Relaxed structures from a DFT study of C at the asymmetric 52.2° grain boundary (3 -4 0)/(2 -11 10) (Σ75) in bcc Mo

They can include metastable forms and reference structures, such as a clean host or a free molecule. Learned potentials proposed many of the starting structures, and made any amorphous part.

A form of the boundary (C16Mo294), relaxed in r2SCAN:
310
Lattice="9.4523 0 0.0017 -3.1508 15.7539 -0.0145 2.4892 -0.4831 31.7199" pbc="T T T"
Mo 1.583 7.846 -0.003
Mo -1.575 7.877 0
Mo 4.724 7.88 0.002
Mo 0.019 5.685 0.33
Mo 3.166 5.696 0.341
Mo 6.315 5.693 0.337
Mo 1.597 3.486 0.658
Mo 4.742 3.489 0.652
Mo 7.903 3.479 0.657
Mo 0.014 1.259 0.947
Mo 3.16 1.27 0.949
Mo 6.315 1.262 0.943
Mo -1.585 14.806 1.248
Mo 1.569 14.799 1.233
Mo 4.718 14.8 1.24
Mo -0.025 12.599 1.532
Mo 3.127 12.591 1.543
Mo 6.273 12.606 1.548
Mo -1.607 10.399 1.854
Mo 1.552 10.375 1.866
Mo 4.699 10.396 1.87
Mo -0.004 8.171 2.224
Mo 6.282 8.184 2.231
Mo 3.146 8.182 2.257
Mo 1.601 6 2.583
Mo 4.742 6.003 2.602
Mo 7.897 6 2.576
Mo 0.053 3.808 2.845
Mo 6.333 3.801 2.832
Mo 3.174 3.813 2.863
Mo 7.902 1.53 3.13
Mo 1.6 1.562 3.148
Mo 4.75 1.551 3.11
Mo -0.011 15.11 3.431
Mo 3.152 15.107 3.441
Mo 6.282 15.119 3.481
Mo -1.621 12.935 3.721
Mo 1.564 12.934 3.704
Mo 4.673 12.949 3.747
Mo -0.067 10.758 4.003
Mo 3.089 10.741 4.064
Mo 6.222 10.766 4.053
Mo 1.588 8.482 4.433
Mo 4.69 8.571 4.45
Mo 7.813 8.572 4.356
Mo -0.001 6.285 4.921
Mo 4.799 3.97 4.991
Mo 7.936 3.954 4.951
Mo 3.251 6.324 4.959
Mo 6.36 6.304 4.973
Mo 1.645 4.132 5.109
Mo 6.361 1.836 5.283
Mo 0.076 1.873 5.267
Mo 3.19 1.876 5.278
Mo 1.524 15.481 5.63
Mo -1.57 15.364 5.816
Mo 4.716 15.393 5.817
Mo -0.004 13.207 5.888
Mo 2.981 13.312 6.043
Mo 6.138 13.276 5.98
Mo 1.433 10.984 6.147
C 7.958 5.536 6.311
Mo -0.158 8.877 6.343
Mo -1.736 11.182 6.268
Mo 4.55 11.181 6.256
C 4.82 5.59 6.352
Mo 6.243 8.911 6.517
Mo 3.103 8.949 6.714
C 9.519 0.477 7.084
C 3.246 0.461 7.277
Mo 0.055 4.338 7.338
Mo 3.344 4.343 7.319
Mo 6.415 4.525 7.342
C -1.572 13.43 7.291
Mo 1.702 2.047 7.389
Mo 4.914 1.975 7.417
Mo 8.019 2.066 7.369
C 1.435 12.784 7.413
Mo 1.69 6.494 7.468
Mo 4.747 7.108 7.717
Mo 8.231 6.93 7.775
Mo 1.327 14.711 8.291
Mo 1.003 9.193 8.465
Mo 7.764 9.786 8.536
Mo 5.094 10.338 8.557
Mo 2.539 11.391 8.556
Mo -0.22 12.158 8.576
Mo 4.105 13.503 8.612
C 2.778 7.892 8.698
C 6.538 7.919 8.665
Mo 6.526 12.616 8.722
Mo -1.373 15.061 8.778
Mo 8.655 -0.067 9.019
Mo 6.135 0.682 9.277
Mo 3.299 1.459 9.424
Mo 0.553 2.252 9.629
Mo 7.445 3.029 9.618
Mo 4.843 3.657 9.69
Mo 2.158 4.34 9.712
Mo 9.031 5.179 9.833
Mo 6.391 5.911 9.876
Mo 3.737 6.482 10.045
Mo 1.185 7.235 10.23
Mo 8.121 8.042 10.391
Mo 5.531 8.724 10.463
Mo 2.939 9.399 10.485
Mo 0.3 10.316 10.698
Mo 7.113 11.008 10.795
Mo 4.457 11.695 10.834
Mo 1.843 12.487 10.898
Mo -0.797 13.245 10.943
Mo 6.027 13.935 11.069
Mo 3.376 14.642 11.149
Mo 0.737 15.383 11.253
Mo 1.241 0.361 11.432
Mo 8.057 1.086 11.586
Mo 5.421 1.837 11.659
Mo 2.771 2.574 11.802
Mo 9.587 3.325 11.909
Mo 6.975 4.055 11.982
Mo 4.351 4.76 12.084
Mo 1.718 5.5 12.19
Mo 8.558 6.239 12.313
Mo 5.942 6.958 12.4
Mo 3.343 7.707 12.508
Mo 0.747 8.461 12.627
Mo 7.569 9.202 12.744
Mo 4.943 9.936 12.834
Mo 2.352 10.676 12.92
Mo -0.278 11.425 13.032
Mo 6.543 12.164 13.119
Mo 3.914 12.887 13.197
Mo 1.276 13.619 13.297
Mo -1.354 14.356 13.413
Mo 5.448 15.075 13.524
Mo 5.963 0.05 13.631
Mo 3.34 0.785 13.745
Mo 10.148 1.515 13.874
Mo 7.513 2.254 13.978
Mo 4.89 2.989 14.08
Mo 2.265 3.718 14.193
Mo 9.086 4.463 14.301
Mo 6.462 5.194 14.398
Mo 3.847 5.926 14.497
Mo 1.233 6.669 14.604
Mo 8.07 7.411 14.705
Mo 5.45 8.145 14.817
Mo 2.841 8.881 14.92
Mo 0.228 9.629 15.019
Mo 7.049 10.364 15.124
Mo 4.426 11.1 15.221
Mo 1.81 11.839 15.321
Mo -0.821 12.576 15.428
Mo 5.998 13.305 15.534
Mo 3.365 14.036 15.641
Mo 0.738 14.771 15.746
Mo -1.903 15.498 15.845
Mo 8.058 0.472 15.973
Mo 5.431 1.207 16.078
Mo 2.799 1.938 16.185
Mo 9.617 2.666 16.291
Mo 6.986 3.404 16.398
Mo 4.37 4.143 16.498
Mo 1.748 4.878 16.595
Mo 8.569 5.614 16.7
Mo 5.955 6.362 16.799
Mo 3.347 7.098 16.902
Mo 0.726 7.832 17.014
Mo 7.563 8.573 17.115
Mo 4.95 9.316 17.222
Mo 2.335 10.049 17.321
Mo -0.289 10.78 17.418
Mo 6.532 11.525 17.526
Mo 3.907 12.253 17.639
Mo 1.284 12.989 17.741
Mo -1.351 13.728 17.845
Mo 5.456 14.458 17.974
Mo 2.834 15.193 18.088
Mo 3.349 0.168 18.195
Mo 10.15 0.887 18.306
Mo 7.52 1.624 18.422
Mo 4.883 2.355 18.522
Mo 2.254 3.078 18.6
Mo 9.074 3.818 18.687
Mo 6.444 4.567 18.799
Mo 3.853 5.306 18.885
Mo 1.227 6.041 18.975
Mo 8.049 6.782 19.092
Mo 5.454 7.535 19.211
Mo 2.854 8.284 19.319
Mo 0.238 9.004 19.406
Mo 7.078 9.742 19.529
Mo 4.445 10.483 19.635
Mo 1.822 11.187 19.737
Mo -0.791 11.918 19.81
Mo 6.026 12.669 19.917
Mo 3.375 13.406 20.06
Mo 0.74 14.157 20.133
Mo 7.556 14.882 20.287
Mo 8.06 -0.14 20.467
Mo 5.421 0.6 20.57
Mo 2.77 1.308 20.65
Mo 9.594 1.997 20.776
Mo 6.953 2.756 20.821
Mo 4.34 3.548 20.885
Mo 1.683 4.234 20.924
Mo 8.497 4.927 21.021
Mo 5.857 5.844 21.234
Mo 3.266 6.518 21.256
Mo 0.676 7.201 21.328
Mo 7.612 8.008 21.489
Mo 5.059 8.76 21.674
Mo 2.406 9.332 21.843
Mo -0.234 10.064 21.886
Mo 6.639 10.903 22.007
Mo 3.954 11.586 22.029
Mo 1.352 12.214 22.101
Mo 8.243 12.991 22.09
Mo 5.498 13.783 22.295
Mo 2.662 14.561 22.442
Mo 0.142 15.31 22.7
Mo 10.17 0.181 22.941
Mo 2.271 2.627 22.997
C 6.019 7.351 23.021
Mo 4.692 1.74 23.107
Mo 9.017 3.085 23.143
C 2.259 7.324 23.054
Mo 6.257 3.851 23.163
Mo 3.702 4.905 23.162
Mo 1.033 5.457 23.183
Mo 7.793 6.05 23.254
Mo 7.47 0.531 23.428
Mo 0.565 8.313 23.944
Mo 4.05 8.135 24.002
C 7.362 2.459 24.306
Mo 7.107 8.749 24.251
Mo 7.095 13.195 24.33
Mo 3.883 13.267 24.302
C 10.368 1.813 24.428
Mo 2.382 10.717 24.377
Mo 5.452 10.9 24.4
Mo 8.742 10.904 24.381
Mo 0.778 13.177 24.35
C 5.55 14.781 24.442
C -0.722 14.765 24.635
Mo 5.693 6.294 25.005
Mo 2.554 6.332 25.202
Mo 8.955 6.365 25.376
C 0.839 9.707 25.408
C 3.976 9.652 25.367
Mo 4.247 4.062 25.463
Mo 10.532 4.061 25.451
Mo 7.363 4.259 25.572
Mo 5.815 1.931 25.676
Mo 2.658 1.966 25.739
Mo 8.801 2.035 25.831
Mo 4.081 -0.15 25.902
Mo 10.367 -0.121 25.903
Mo 7.273 -0.238 26.089
Mo 2.436 13.406 26.436
Mo 5.606 13.367 26.441
Mo 8.72 13.369 26.452
Mo 7.151 11.11 26.61
Mo 2.437 8.939 26.746
Mo 3.998 11.272 26.728
Mo 5.546 8.918 26.76
Mo 8.797 8.958 26.798
Mo 0.861 11.289 26.768
Mo 4.106 6.671 27.269
Mo 7.209 6.761 27.286
Mo 0.983 6.671 27.363
Mo 2.575 4.476 27.666
Mo 5.708 4.501 27.655
Mo 8.864 4.485 27.716
Mo 4.123 2.293 27.972
Mo 7.233 2.309 28.015
Mo 10.418 2.307 27.998
Mo 2.514 0.123 28.238
Mo 5.645 0.135 28.279
Mo 8.807 0.133 28.288
Mo 0.895 13.712 28.589
Mo 4.047 13.691 28.609
Mo 7.196 13.681 28.571
Mo 2.463 11.442 28.887
Mo 5.623 11.429 28.856
Mo 8.744 11.435 28.874
Mo 0.899 9.243 29.143
Mo 4.054 9.24 29.117
Mo 7.196 9.243 29.136
Mo 2.514 7.059 29.488
Mo 5.65 7.061 29.462
Mo 8.801 7.071 29.495
Mo 4.098 4.847 29.849
Mo 10.403 4.844 29.865
Mo 7.244 4.868 29.853
Mo 2.524 2.636 30.171
Mo 8.821 2.644 30.187
Mo 5.67 2.652 30.176
Mo 4.078 0.443 30.479
Mo 7.228 0.443 30.486
Mo 10.381 0.437 30.471
Mo 2.482 13.981 30.776
Mo 5.637 13.973 30.77
Mo 8.782 13.984 30.772
Mo 0.893 11.764 31.062
Mo 4.055 11.754 31.067
Mo 7.2 11.757 31.061
Mo 2.481 9.549 31.382
Mo 5.631 9.547 31.378
Mo 8.778 9.558 31.389

A form of the boundary (C16Mo294), relaxed in r2SCAN:
310
Lattice="9.4523 0 0.0088 -3.1508 15.7539 -0.0103 2.7406 -0.9695 31.6431" pbc="T T T"
Mo -1.575 7.877 0
Mo 4.725 7.882 0.003
Mo 0.017 5.67 0.32
Mo 3.163 5.674 0.313
Mo 6.316 5.671 0.322
Mo 1.595 3.461 0.63
Mo 4.746 3.465 0.635
Mo 7.901 3.458 0.638
Mo 0.01 1.251 0.947
Mo 3.159 1.255 0.94
Mo 6.312 1.257 0.951
Mo -1.589 14.81 1.26
Mo 1.57 14.811 1.26
Mo 4.717 14.806 1.278
Mo -0.023 12.615 1.558
Mo 3.129 12.613 1.583
Mo 6.273 12.621 1.574
Mo -1.605 10.405 1.877
Mo 1.555 10.396 1.878
Mo 4.703 10.419 1.891
Mo -0.003 8.178 2.195
Mo 3.144 8.179 2.211
Mo 6.289 8.185 2.205
Mo 1.593 5.973 2.531
Mo 4.742 5.988 2.542
Mo 7.898 5.98 2.528
Mo 0.03 3.795 2.835
Mo 3.18 3.801 2.83
Mo 6.335 3.801 2.837
Mo 1.6 1.568 3.124
Mo 4.751 1.562 3.138
Mo 7.897 1.554 3.159
Mo -0.016 15.117 3.463
Mo 3.136 15.113 3.506
Mo 6.278 15.12 3.504
Mo 1.543 12.934 3.744
Mo -1.62 12.945 3.767
Mo 4.69 12.952 3.838
Mo -0.048 10.734 4.023
Mo 3.117 10.709 4.062
Mo 6.242 10.755 4.081
Mo 1.563 8.459 4.364
Mo 4.699 8.516 4.397
Mo 7.84 8.475 4.354
Mo 0.046 6.252 4.798
Mo 3.187 6.286 4.811
Mo 6.353 6.278 4.796
Mo 4.803 4.126 5.036
Mo 7.967 4.128 5.048
Mo 1.646 4.121 5.054
Mo 0.091 1.875 5.236
Mo 3.224 1.922 5.24
Mo 6.366 1.924 5.249
Mo -1.572 15.481 5.74
Mo 1.501 15.4 5.804
Mo 2.997 13.111 5.988
Mo -0.069 13.206 5.952
Mo 4.521 15.391 5.969
Mo 6.243 13.354 6.103
Mo -1.681 11.034 6.214
Mo 1.432 11.003 6.194
Mo -0.123 8.776 6.357
Mo 4.684 11.117 6.392
Mo 6.26 8.813 6.45
Mo 3.043 8.853 6.519
C 3.202 0.533 7.142
Mo 4.772 6.721 7.067
Mo 8.131 2.002 7.311
Mo 0.148 4.264 7.322
Mo 3.377 4.305 7.288
Mo 6.467 4.336 7.27
Mo 1.705 6.443 7.255
Mo 7.956 6.609 7.294
C 2.929 14.832 7.34
Mo 4.928 1.995 7.359
Mo 1.793 2.088 7.366
C -1.489 12.912 7.372
C 4.985 5.176 8.47
C 3.032 7.753 8.515
Mo 1.112 8.973 8.456
Mo 4.715 9.253 8.528
Mo 7.787 9.484 8.522
Mo 2.57 11.176 8.525
C 4.663 11.356 8.535
Mo 4.151 13.431 8.464
Mo -1.041 14.681 8.526
C 6.55 7.708 8.57
Mo -0.108 11.763 8.556
Mo 5.944 15.224 8.57
Mo 6.591 12.169 8.694
Mo 1.474 13.936 8.664
Mo 6.252 0.398 9.075
C 8.197 1.124 9.287
Mo 3.432 1.176 9.341
Mo 0.661 1.986 9.584
Mo 7.461 3.053 9.591
Mo 4.886 3.455 9.672
Mo 2.22 4.132 9.663
Mo 9.171 5.023 9.779
Mo 6.571 5.783 9.807
Mo 3.89 6.337 9.872
Mo 1.371 7.051 10.194
Mo 8.313 7.785 10.312
Mo 5.749 8.429 10.617
Mo 3.003 9.188 10.583
Mo 0.41 10.06 10.689
Mo 4.589 11.401 10.7
Mo 7.249 10.715 10.772
Mo 1.962 12.243 10.877
Mo -0.697 12.962 10.916
Mo 6.162 13.689 10.949
Mo 3.519 14.373 11.094
Mo 0.888 15.15 11.175
Mo 1.395 0.092 11.344
Mo 8.15 0.847 11.401
Mo 5.547 1.595 11.611
Mo 2.892 2.329 11.731
Mo 9.716 3.104 11.86
Mo 7.087 3.831 11.971
Mo 4.476 4.542 12.03
Mo 1.883 5.281 12.133
Mo 8.715 6.017 12.278
Mo 6.1 6.705 12.422
Mo 3.496 7.464 12.502
Mo 0.879 8.219 12.614
Mo 7.735 8.963 12.755
Mo 5.087 9.705 12.848
Mo 2.49 10.452 12.911
Mo -0.143 11.192 13.002
Mo 6.659 11.925 13.08
Mo 4.052 12.661 13.162
Mo 1.418 13.395 13.255
Mo -1.219 14.115 13.349
Mo 5.592 14.834 13.452
Mo 6.106 -0.179 13.562
Mo 3.461 0.54 13.688
Mo 10.269 1.264 13.8
Mo 7.652 2 13.93
Mo 5.017 2.735 14.033
Mo 2.394 3.471 14.125
Mo 9.226 4.217 14.247
Mo 6.602 4.941 14.363
Mo 3.979 5.681 14.47
Mo 1.374 6.426 14.563
Mo 8.212 7.171 14.679
Mo 5.594 7.907 14.802
Mo 2.976 8.651 14.892
Mo 0.366 9.403 14.999
Mo 7.196 10.145 15.104
Mo 4.575 10.882 15.201
Mo 1.95 11.614 15.298
Mo -0.685 12.353 15.392
Mo 6.144 13.08 15.501
Mo 3.508 13.808 15.607
Mo 0.878 14.539 15.712
Mo -1.766 15.262 15.81
Mo 8.194 0.231 15.928
Mo 5.563 0.962 16.033
Mo 2.927 1.689 16.139
Mo 9.757 2.417 16.248
Mo 7.121 3.156 16.342
Mo 4.497 3.887 16.439
Mo 1.876 4.625 16.536
Mo 8.706 5.366 16.641
Mo 6.095 6.118 16.748
Mo 3.478 6.863 16.838
Mo 0.859 7.598 16.961
Mo 7.697 8.343 17.077
Mo 5.093 9.089 17.17
Mo 2.47 9.829 17.277
Mo -0.155 10.552 17.393
Mo 6.677 11.298 17.515
Mo 4.055 12.035 17.608
Mo 1.419 12.77 17.71
Mo -1.198 13.506 17.84
Mo 5.611 14.229 17.952
Mo 2.965 14.948 18.078
Mo 3.479 -0.065 18.188
Mo 10.29 0.655 18.291
Mo 7.654 1.375 18.385
Mo 5.019 2.108 18.478
Mo 2.412 2.845 18.56
Mo 9.214 3.577 18.638
Mo 6.581 4.318 18.729
Mo 3.984 5.064 18.792
Mo 1.337 5.807 18.885
Mo 8.192 6.551 19.026
Mo 5.575 7.306 19.138
Mo 2.972 8.064 19.218
Mo 0.356 8.752 19.362
Mo 7.189 9.488 19.507
Mo 4.596 10.227 19.61
Mo 1.985 10.939 19.669
Mo -0.645 11.665 19.78
Mo 6.179 12.441 19.909
Mo 3.524 13.175 20.029
Mo 0.922 13.923 20.239
Mo 7.676 14.677 20.296
Mo 8.183 -0.38 20.465
Mo 5.553 0.397 20.546
Mo 2.909 1.081 20.691
Mo 9.769 1.807 20.724
Mo 7.11 2.526 20.763
Mo 4.483 3.368 20.94
Mo 1.823 4.054 20.868
Mo 8.661 4.709 20.951
Mo 3.322 6.341 21.023
Mo 6.068 5.582 21.057
Mo 0.759 6.984 21.328
Mo 7.701 7.719 21.446
Mo 5.181 8.433 21.768
Mo 2.5 8.986 21.833
Mo -0.099 9.747 21.861
Mo 6.851 10.638 21.977
Mo 4.186 11.315 21.968
Mo 1.61 11.716 22.049
Mo 8.41 12.784 22.056
Mo 5.64 13.594 22.299
C 0.875 13.646 22.353
Mo 2.82 14.371 22.566
Mo 2.481 2.6 22.946
Mo 7.597 0.833 22.976
Mo 3.127 -0.454 23.07
Mo 10.113 0.088 23.114
Mo 9.18 3.007 23.084
C 4.409 3.414 23.105
Mo 6.501 3.594 23.115
Mo 1.285 5.286 23.118
Mo 4.357 5.517 23.112
C 6.04 7.016 23.125
C 2.521 7.061 23.07
Mo 4.921 1.339 23.176
Mo 7.959 5.797 23.185
C 4.086 9.594 23.17
C 6.143 -0.063 24.301
C 10.56 1.857 24.268
Mo 1.115 8.161 24.346
Mo 8.924 10.505 24.318
Mo 7.279 12.681 24.274
Mo 0.941 12.768 24.329
Mo 4.143 12.774 24.281
Mo 7.366 8.326 24.385
Mo 2.604 10.434 24.37
Mo 5.694 10.464 24.352
C 5.869 14.237 24.498
Mo 4.3 8.049 24.573
Mo 6.029 5.917 25.121
Mo 4.388 3.653 25.248
Mo 2.812 5.957 25.19
Mo 9.194 5.994 25.283
Mo 1.301 3.736 25.418
Mo 7.639 3.766 25.446
Mo 2.829 1.416 25.537
Mo 4.551 -0.621 25.671
Mo 9.14 1.563 25.688
Mo 6.075 1.659 25.652
Mo 7.57 -0.63 25.836
Mo 10.644 -0.712 25.9
Mo 2.706 12.846 26.391
Mo 5.848 12.848 26.4
Mo 8.98 12.895 26.404
Mo 1.105 10.642 26.592
Mo 4.268 10.644 26.604
Mo 7.426 10.648 26.586
Mo 2.718 8.492 26.844
Mo 5.885 8.483 26.829
Mo 9.026 8.518 26.842
Mo 4.372 6.253 27.243
Mo 1.231 6.294 27.287
Mo 7.509 6.31 27.276
Mo 2.83 4.014 27.559
Mo 9.119 4.035 27.618
Mo 5.955 4.06 27.578
Mo 4.381 1.818 27.802
Mo 7.528 1.835 27.896
Mo 10.691 1.825 27.873
Mo 2.794 -0.35 28.136
Mo 5.935 -0.343 28.134
Mo 9.087 -0.348 28.177
Mo 1.175 13.216 28.482
Mo 4.32 13.208 28.502
Mo 7.472 13.202 28.516
Mo 2.737 10.969 28.803
Mo 5.892 10.968 28.81
Mo 9.041 10.975 28.805
Mo 1.174 8.789 29.112
Mo 4.329 8.781 29.098
Mo 7.478 8.796 29.109
Mo 2.783 6.584 29.435
Mo 5.927 6.591 29.429
Mo 9.074 6.591 29.445
Mo 4.368 4.351 29.749
Mo 7.516 4.374 29.762
Mo 10.677 4.365 29.763
Mo 2.799 2.149 30.066
Mo 5.942 2.157 30.057
Mo 9.094 2.155 30.082
Mo 4.354 -0.036 30.362
Mo 7.502 -0.041 30.38
Mo 10.661 -0.04 30.38
Mo 2.76 13.513 30.689
Mo 5.913 13.515 30.7
Mo 9.062 13.519 30.693
Mo 1.171 11.311 31.002
Mo 4.326 11.305 31.005
Mo 7.477 11.308 31.01
Mo 2.755 9.098 31.318
Mo 5.908 9.096 31.327
Mo 9.054 9.1 31.32
Mo 4.346 6.888 31.637
